Relaxed crystal structures

RbNaZnO2 (C2/c), relaxed in r2SCAN:
{"group": "C2/c", "cell": {"a": 6.707, "b": 9.998, "c": 5.533, "beta": 122.49}, "sites": [["Rb", "4e", 0, 0.1235, 0.25], ["Na", "4e", 0, 0.7656, 0.25], ["Zn", "4e", 0, 0.4908, 0.25], ["O", "8f", 0.1741, 0.3933, 0.1094]]}

RbLiZnO2 (C2/c), relaxed in r2SCAN:
{"group": "C2/c", "cell": {"a": 6.165, "b": 9.52, "c": 5.456, "beta": 122.53}, "sites": [["Rb", "4e", 0, 0.1318, 0.25], ["Li", "4e", 0, 0.7651, 0.25], ["Zn", "4e", 0, 0.4925, 0.25], ["O", "8f", 0.1719, 0.3785, 0.0949]]}

Rb2Li3GaO4 (Ibam), relaxed in r2SCAN:
{"group": "Ibam", "cell": {"a": 4.89, "b": 9.716, "c": 11.381}, "sites": [["Rb", "8j", 0.2326, 0.3705, 0], ["Li", "4b", 0.5, 0, 0.25], ["Li", "8g", 0, 0.26, 0.25], ["Ga", "4a", 0, 0, 0.25], ["O", "16k", 0.2348, 0.1189, 0.17]]}

Rb2Li3InO4 (Ibam), relaxed in r2SCAN:
{"group": "Ibam", "cell": {"a": 5.1, "b": 10.074, "c": 11.533}, "sites": [["Rb", "8j", 0.2082, 0.3638, 0], ["Li", "4b", 0.5, 0, 0.25], ["Li", "8g", 0, 0.2624, 0.25], ["In", "4a", 0, 0, 0.25], ["O", "16k", 0.2561, 0.1268, 0.1675]]}

Rb2Na3AlO4 (C2), relaxed in r2SCAN:
{"group": "C2", "cell": {"a": 6.649, "b": 9.94, "c": 5.691, "beta": 121.78}, "sites": [["Rb", "2a", 0, 0.1235, 0], ["Rb", "2b", 0, 0.8751, 0.5], ["Na", "2a", 0, 0.7703, 0], ["Na", "2b", 0, 0.2336, 0.5], ["Na", "2b", 0, 0.5112, 0.5], ["Al", "2a", 0, 0.4871, 0], ["O", "4c", 0.1646, 0.3846, 0.9002], ["O", "4c", 0.1828, 0.5934, 0.2933]]}

RbLiZnO2 (C2/m), relaxed in r2SCAN:
{"group": "C2/m", "cell": {"a": 10.843, "b": 3.379, "c": 8.405, "beta": 117.7}, "sites": [["Rb", "4i", 0.8331, 0, 0.3681], ["Li", "4i", 0.3392, 0, 0.05], ["Zn", "4i", 0.0375, 0, 0.1737], ["O", "4i", 0.1581, 0, 0.056], ["O", "4i", 0.5287, 0, 0.2896]]}

RbLiZnO2 (I-4m2), relaxed in r2SCAN:
{"group": "I-4m2", "cell": {"a": 3.488, "c": 11.496}, "sites": [["Rb", "2a", 0, 0, 0], ["Zn", "2c", 0, 0.5, 0.25], ["Li", "2d", 0, 0.5, 0.75], ["O", "4e", 0, 0, 0.3322]]}

Rb3Li5GeO6 (Cccm), relaxed in r2SCAN:
{"group": "Cccm", "cell": {"a": 4.897, "b": 14.624, "c": 11.388}, "sites": [["Rb", "4e", 0.25, 0.25, 0], ["Rb", "8l", 0.7376, 0.0958, 0], ["Ge", "4a", 0, 0, 0.25], ["Li", "4b", 0, 0.5, 0.25], ["Li", "8h", 0, 0.1774, 0.25], ["Li", "8h", 0, 0.3283, 0.25], ["O", "16m", 0.2241, 0.0724, 0.1705], ["O", "8k", 0.25, 0.25, 0.3327]]}

RbLiMgO2 (I-4m2), relaxed in r2SCAN:
{"group": "I-4m2", "cell": {"a": 3.522, "c": 11.541}, "sites": [["Rb", "2a", 0, 0, 0], ["Mg", "2c", 0, 0.5, 0.25], ["Li", "2d", 0, 0.5, 0.75], ["O", "4e", 0, 0, 0.3268]]}
